Relaxed structures from a DFT study of these cases, among others:
- the reaction AlBr2* + F* + HBr(g) → AlBr3* + HF(g) at a top Al atom (originally bonded to 3 F and 3 O) on fluorinated α-Al2O3(0001), with 10.2 F per nm²
- the reaction AlBr3* → Al vacancy + AlBr3(g) at a top Al atom (originally bonded to 3 F and 3 O) on fluorinated α-Al2O3(0001), with 10.2 F per nm²
- the reaction Al* + 3 F* → Al vacancy + AlF3(g) at a top Al atom (originally bonded to 3 F and 3 O) on fluorinated α-Al2O3(0001), with 10.2 F per nm²
- the reaction Al* + 3 F* + 3 HBr(g) → Al vacancy + AlBr3(g) + 3 HF(g) at a top Al atom (originally bonded to 3 F and 3 O) on fluorinated α-Al2O3(0001), with 10.2 F per nm²
- gaseous AlBr3
- the reaction AlBr2* + F* + SiBr4(g) → AlBr3* + SiFBr3(g) at a top Al atom (originally bonded to 3 F and 3 O) on fluorinated α-Al2O3(0001), with 10.2 F per nm²
- the reaction Al* + 3 F* + 3 SiBr4(g) → Al vacancy + AlBr3(g) + 3 SiFBr3(g) at a top Al atom (originally bonded to 3 F and 3 O) on fluorinated α-Al2O3(0001), with 10.2 F per nm²
- a top Al atom (originally bonded to 3 F and 3 O) carrying 2 Br (the surface has 2 F fewer) on fluorinated α-Al2O3(0001), with 10.2 F per nm²

They can include metastable forms and reference structures, such as a clean host or a free molecule. Learned potentials proposed many of the starting structures, and made any amorphous part.

A slab (Al56Br3F25O70), relaxed in r2SCAN+rVV10 with the first 42 atoms held:
154
Lattice="12.5758 0 0 -6.2879 10.891 0 0 0 30" pbc="T T F"
F 8.126 1.446 6.001
F 3.639 3.002 6.001
F -0.848 4.56 6
F 7.23 6.113 6.001
F 2.74 7.672 6
F -1.755 9.225 6
F 6.331 10.783 6
Al 0.031 0.167 7.603
Al 8.114 1.724 7.604
Al 3.624 3.28 7.603
Al -0.867 4.836 7.604
Al 7.217 6.391 7.604
Al 2.726 7.947 7.604
Al -1.766 9.503 7.603
F 8.436 0.029 8.319
F 3.944 1.584 8.319
F -0.547 3.14 8.318
F 7.538 4.697 8.318
F 3.046 6.253 8.318
F -1.445 7.808 8.318
F 6.639 9.364 8.318
O 11.106 0.622 8.385
O 1.325 1.072 8.357
O 6.614 2.178 8.385
O 9.409 2.628 8.357
O 2.123 3.734 8.385
O 4.918 4.184 8.357
O -2.368 5.29 8.385
O 0.427 5.74 8.357
O 5.716 6.846 8.385
O -4.065 7.295 8.357
O 1.225 8.402 8.385
O 4.02 8.852 8.357
O -3.267 9.957 8.384
O -0.472 10.407 8.357
Al 5.508 1.033 9.221
Al 1.017 2.589 9.221
Al 9.102 4.145 9.221
Al 4.61 5.701 9.221
Al 0.118 7.257 9.221
Al -4.372 8.813 9.221
Al 3.712 10.369 9.221
Al 2.663 0.469 9.548
Al 10.747 2.024 9.537
Al 6.25 3.579 9.546
Al 1.766 5.138 9.541
Al -2.727 6.695 9.541
Al 5.359 8.25 9.535
Al 0.861 9.804 9.548
O 4.289 0.111 10.492
O 6.806 0.527 10.5
O 9.608 0.898 10.46
O -0.2 1.66 10.461
O 2.329 2.076 10.495
O 5.114 2.454 10.479
O 7.876 3.22 10.465
O 10.406 3.633 10.477
O 0.627 4.007 10.458
O 3.392 4.777 10.469
O 5.913 5.193 10.484
O 8.712 5.567 10.454
O -1.105 6.34 10.469
O 1.42 6.753 10.486
O 4.221 7.124 10.452
O 6.989 7.893 10.456
O -3.06 8.306 10.5
O -0.277 8.681 10.482
O 2.485 9.446 10.465
O 5.016 9.859 10.479
O -4.758 10.232 10.467
Al 0.015 0.002 11.291
Al 8.102 1.568 11.296
Al 3.607 3.126 11.314
Al -0.885 4.674 11.273
Al 7.204 6.239 11.278
Al 2.717 7.789 11.286
Al -1.782 9.349 11.32
Al 0.882 2.566 11.817
Al 8.963 4.139 11.809
Al 4.483 5.704 11.813
Al -0.02 7.251 11.835
Al -4.504 8.811 11.824
Al 3.576 10.365 11.809
Al 5.37 1.034 11.855
O 8.352 0.159 12.637
O 11.146 0.505 12.613
O 1.098 0.915 12.642
O 9.174 2.483 12.63
O -0.637 3.224 12.632
O 2.168 3.618 12.607
O 7.461 4.826 12.624
O -2.325 5.17 12.606
O 0.195 5.576 12.623
O 2.96 6.38 12.613
O 5.763 6.76 12.597
O 8.293 7.153 12.634
O 1.251 8.3 12.641
O 3.784 8.715 12.628
O 6.553 9.471 12.643
O -3.217 9.85 12.645
O 3.884 1.703 12.722
O 6.639 2.083 12.659
O 4.695 4.044 12.661
O -1.502 7.912 12.725
O -0.694 10.247 12.696
Al 1.83 5.24 13.504
Al 0.967 9.929 13.547
Al 2.729 0.57 13.624
Al 10.786 2.095 13.562
Al 6.336 3.733 13.565
Al -2.653 6.757 13.611
Al 5.396 8.355 13.566
Al -1.037 4.609 13.844
Al 12.455 0.001 13.879
Al 7.928 1.577 13.912
Al 3.432 3.124 13.933
Al 7.08 6.277 13.856
Al 2.541 7.773 13.892
Al -1.964 9.313 13.933
O 2.28 1.976 14.708
O 7.684 3.123 14.731
O 10.439 3.492 14.712
O 3.126 4.694 14.698
O 5.966 5.167 14.684
O 1.461 6.594 14.693
O 6.736 7.767 14.749
O -3.09 8.159 14.718
O 2.282 9.307 14.728
O 5.05 9.761 14.723
O 6.861 0.396 14.755
F 9.509 1.012 14.79
O -0.465 1.501 14.754
F 0.511 4.094 14.807
F 8.635 5.686 14.778
O -1.346 6.076 14.77
F 4.127 7.256 14.765
F -4.855 10.346 14.81
O -2.24 10.823 14.823
Al 0.806 2.41 15.535
Al 8.973 4.004 15.505
Al 4.445 5.555 15.472
Al -4.557 8.652 15.525
Al 3.555 10.216 15.505
Al 0.058 6.509 15.73
Al 5.435 0.46 15.825
Br 4.959 2.774 15.867
Br -0.433 8.742 16.065
F 8.953 4.292 17.106
F 4.4 5.89 17.067
F -4.53 8.918 17.13
F 3.497 10.484 17.109
F 0.824 2.579 17.151
F 0.235 5.729 17.153
Br 5.583 0.415 18.091

A slab (Al56Br3F25O70), relaxed in r2SCAN+rVV10 with the first 42 atoms held:
154
Lattice="12.5758 0 0 -6.2879 10.891 0 0 0 30" pbc="T T F"
F 8.126 1.446 6.001
F 3.639 3.002 6.001
F -0.848 4.56 6
F 7.23 6.113 6.001
F 2.74 7.672 6
F -1.755 9.225 6
F 6.331 10.783 6
Al 0.031 0.167 7.603
Al 8.114 1.724 7.604
Al 3.624 3.28 7.603
Al -0.867 4.836 7.604
Al 7.217 6.391 7.604
Al 2.726 7.947 7.604
Al -1.766 9.503 7.603
F 8.436 0.029 8.319
F 3.944 1.584 8.319
F -0.547 3.14 8.318
F 7.538 4.697 8.318
F 3.046 6.253 8.318
F -1.445 7.808 8.318
F 6.639 9.364 8.318
O 11.106 0.622 8.385
O 1.325 1.072 8.357
O 6.614 2.178 8.385
O 9.409 2.628 8.357
O 2.123 3.734 8.385
O 4.918 4.184 8.357
O -2.368 5.29 8.385
O 0.427 5.74 8.357
O 5.716 6.846 8.385
O -4.065 7.295 8.357
O 1.225 8.402 8.385
O 4.02 8.852 8.357
O -3.267 9.957 8.384
O -0.472 10.407 8.357
Al 5.508 1.033 9.221
Al 1.017 2.589 9.221
Al 9.102 4.145 9.221
Al 4.61 5.701 9.221
Al 0.118 7.257 9.221
Al -4.372 8.813 9.221
Al 3.712 10.369 9.221
Al 2.67 0.476 9.544
Al 10.751 2.029 9.539
Al 6.246 3.581 9.549
Al 1.769 5.134 9.547
Al -2.728 6.695 9.537
Al 5.359 8.247 9.539
Al 0.868 9.807 9.538
O 4.3 0.107 10.469
O 6.819 0.517 10.488
O 9.612 0.906 10.473
O -0.207 1.671 10.463
O 2.323 2.083 10.489
O 5.121 2.45 10.48
O 7.879 3.228 10.464
O 10.409 3.647 10.49
O 0.626 4.011 10.476
O 3.386 4.778 10.464
O 5.92 5.195 10.474
O 8.714 5.57 10.476
O -1.112 6.335 10.465
O 1.42 6.753 10.483
O 4.22 7.124 10.463
O 6.991 7.888 10.462
O -3.063 8.302 10.484
O -0.268 8.684 10.47
O 2.497 9.444 10.465
O 5.019 9.865 10.483
O -4.751 10.238 10.462
Al 0.031 0.016 11.283
Al 8.08 1.572 11.291
Al 3.604 3.121 11.34
Al -0.882 4.685 11.294
Al 7.186 6.231 11.294
Al 2.714 7.777 11.294
Al -1.782 9.35 11.285
Al 0.902 2.6 11.839
Al 8.945 4.175 11.812
Al 4.46 5.687 11.822
Al 0 7.25 11.808
Al -4.486 8.803 11.815
Al 3.594 10.351 11.795
Al 5.372 1.046 11.855
O 11.184 0.499 12.621
O 1.074 0.956 12.648
O 6.699 2.037 12.649
O 9.189 2.525 12.619
O 4.699 4.056 12.618
O 0.19 5.606 12.614
O 5.764 6.737 12.604
O 8.31 7.142 12.646
O -1.499 7.921 12.645
O 1.284 8.3 12.619
O 3.799 8.704 12.637
O 6.571 9.471 12.608
O -3.186 9.848 12.607
O 8.398 0.143 12.66
O 3.857 1.667 12.666
O -0.641 3.221 12.681
O 2.19 3.606 12.652
O 7.45 4.808 12.675
O -2.335 5.145 12.703
O 2.954 6.358 12.658
O -0.669 10.283 12.7
Al 10.75 2.067 13.429
Al 5.439 8.338 13.542
Al 0.962 9.887 13.53
Al 2.674 0.542 13.58
Al 6.253 3.657 13.632
Al 1.819 5.199 13.649
Al -2.639 6.815 13.58
Al 8.058 1.592 13.904
Al -0.926 4.68 13.902
Al 7.065 6.252 13.877
Al 2.599 7.776 13.888
Al -1.875 9.333 13.875
Al 6.236 10.842 13.892
Al 3.508 3.086 13.974
F 7.008 0.394 14.71
F 5.091 2.732 14.719
O 7.669 3.102 14.738
F 0.594 4.284 14.703
O 1.474 6.691 14.739
O 6.784 7.787 14.702
O -3.003 8.231 14.713
O 5.058 9.727 14.679
F -2.233 10.807 14.723
O 9.666 1.172 14.835
O 2.457 1.925 14.791
O 3.196 4.655 14.772
O 5.995 5.139 14.761
O -1.329 6.192 14.774
F 4.151 7.244 14.806
F -0.328 8.829 14.815
O 2.277 9.318 14.763
O -4.817 10.491 14.84
O 10.536 3.482 14.869
F 8.64 5.695 14.906
O -0.375 1.405 14.998
Al 3.574 10.324 15.331
Al 8.907 4.035 15.442
Al 4.479 5.551 15.519
Al -0.028 7.107 15.514
Al -4.532 8.784 15.457
Al 1.296 1.274 15.899
Al 10.949 2.104 16.13
F 4.452 5.83 17.131
F -0.048 7.344 17.131
F -4.539 8.587 17.086
F 1.736 0.564 17.32
Br 10.374 0.056 17.545
Br 0.083 3.037 17.461
Br 9.147 3.523 17.64

A slab (Al56Br3F25O70), relaxed in r2SCAN+rVV10 with the first 42 atoms held:
154
Lattice="12.5758 0 0 -6.2879 10.891 0 0 0 30" pbc="T T F"
F 8.126 1.446 6.001
F 3.639 3.002 6.001
F -0.848 4.56 6
F 7.23 6.113 6.001
F 2.74 7.672 6
F -1.755 9.225 6
F 6.331 10.783 6
Al 0.031 0.167 7.603
Al 8.114 1.724 7.604
Al 3.624 3.28 7.603
Al -0.867 4.836 7.604
Al 7.217 6.391 7.604
Al 2.726 7.947 7.604
Al -1.766 9.503 7.603
F 8.436 0.029 8.319
F 3.944 1.584 8.319
F -0.547 3.14 8.318
F 7.538 4.697 8.318
F 3.046 6.253 8.318
F -1.445 7.808 8.318
F 6.639 9.364 8.318
O 11.106 0.622 8.385
O 1.325 1.072 8.357
O 6.614 2.178 8.385
O 9.409 2.628 8.357
O 2.123 3.734 8.385
O 4.918 4.184 8.357
O -2.368 5.29 8.385
O 0.427 5.74 8.357
O 5.716 6.846 8.385
O -4.065 7.295 8.357
O 1.225 8.402 8.385
O 4.02 8.852 8.357
O -3.267 9.957 8.384
O -0.472 10.407 8.357
Al 5.508 1.033 9.221
Al 1.017 2.589 9.221
Al 9.102 4.145 9.221
Al 4.61 5.701 9.221
Al 0.118 7.257 9.221
Al -4.372 8.813 9.221
Al 3.712 10.369 9.221
Al 2.67 0.477 9.543
Al 10.75 2.029 9.538
Al 6.246 3.58 9.549
Al 1.769 5.134 9.547
Al -2.728 6.695 9.537
Al 5.359 8.247 9.539
Al 0.868 9.807 9.538
O 4.3 0.107 10.47
O 6.819 0.516 10.488
O 9.613 0.906 10.474
O -0.207 1.671 10.464
O 2.323 2.083 10.49
O 5.122 2.45 10.48
O 7.878 3.229 10.464
O 10.409 3.647 10.491
O 0.626 4.011 10.477
O 3.385 4.778 10.464
O 5.919 5.195 10.475
O 8.715 5.571 10.476
O -1.112 6.336 10.466
O 1.42 6.753 10.483
O 4.22 7.124 10.463
O 6.99 7.889 10.462
O -3.063 8.302 10.485
O -0.267 8.684 10.47
O 2.496 9.444 10.466
O 5.019 9.865 10.484
O -4.751 10.238 10.463
Al 0.031 0.016 11.283
Al 8.08 1.572 11.29
Al 3.604 3.121 11.34
Al -0.882 4.685 11.294
Al 7.186 6.231 11.294
Al 2.714 7.777 11.295
Al -1.782 9.35 11.285
Al 0.901 2.601 11.839
Al 8.945 4.175 11.811
Al 4.46 5.687 11.822
Al 0 7.25 11.808
Al -4.486 8.803 11.815
Al 3.595 10.351 11.795
Al 5.372 1.045 11.855
O 11.184 0.499 12.621
O 1.074 0.956 12.649
O 6.699 2.037 12.648
O 9.188 2.525 12.618
O 4.699 4.056 12.618
O 0.19 5.606 12.614
O 5.763 6.737 12.605
O 8.31 7.142 12.646
O -1.499 7.921 12.645
O 1.285 8.299 12.619
O 3.8 8.704 12.638
O 6.571 9.471 12.609
O -3.186 9.848 12.608
O 8.398 0.143 12.659
O 3.857 1.667 12.667
O -0.641 3.221 12.681
O 2.19 3.606 12.652
O 7.45 4.808 12.674
O -2.335 5.145 12.703
O 2.954 6.358 12.659
O -0.669 10.283 12.701
Al 10.748 2.067 13.428
Al 5.44 8.339 13.542
Al 0.963 9.886 13.53
Al 2.674 0.542 13.58
Al 6.253 3.657 13.631
Al 1.82 5.198 13.65
Al -2.639 6.814 13.58
Al 8.057 1.591 13.903
Al -0.926 4.68 13.902
Al 7.066 6.252 13.876
Al 2.599 7.775 13.889
Al -1.875 9.333 13.875
Al 6.236 10.843 13.892
Al 3.508 3.087 13.974
F 7.008 0.393 14.71
F 5.092 2.732 14.719
O 7.67 3.102 14.736
F 0.594 4.284 14.704
O 1.475 6.69 14.742
O 6.784 7.787 14.702
O -3.004 8.232 14.713
O 5.058 9.727 14.679
F -2.233 10.807 14.723
O 9.666 1.172 14.833
O 2.456 1.926 14.791
O 3.194 4.654 14.775
O 5.996 5.139 14.759
O -1.328 6.192 14.774
F 4.15 7.242 14.811
F -0.328 8.829 14.816
O 2.277 9.318 14.764
O -4.817 10.491 14.84
O 10.536 3.483 14.87
F 8.641 5.696 14.904
O -0.373 1.406 14.999
Al 3.574 10.324 15.33
Al 8.906 4.036 15.442
Al 4.481 5.547 15.52
Al -0.028 7.107 15.514
Al -4.531 8.784 15.457
Al 1.296 1.274 15.899
Al 10.95 2.105 16.13
F 4.467 5.809 17.135
F -0.05 7.345 17.13
F -4.539 8.589 17.086
F 1.733 0.568 17.322
Br 10.369 0.06 17.545
Br 0.078 3.042 17.462
Br 9.142 3.535 17.641
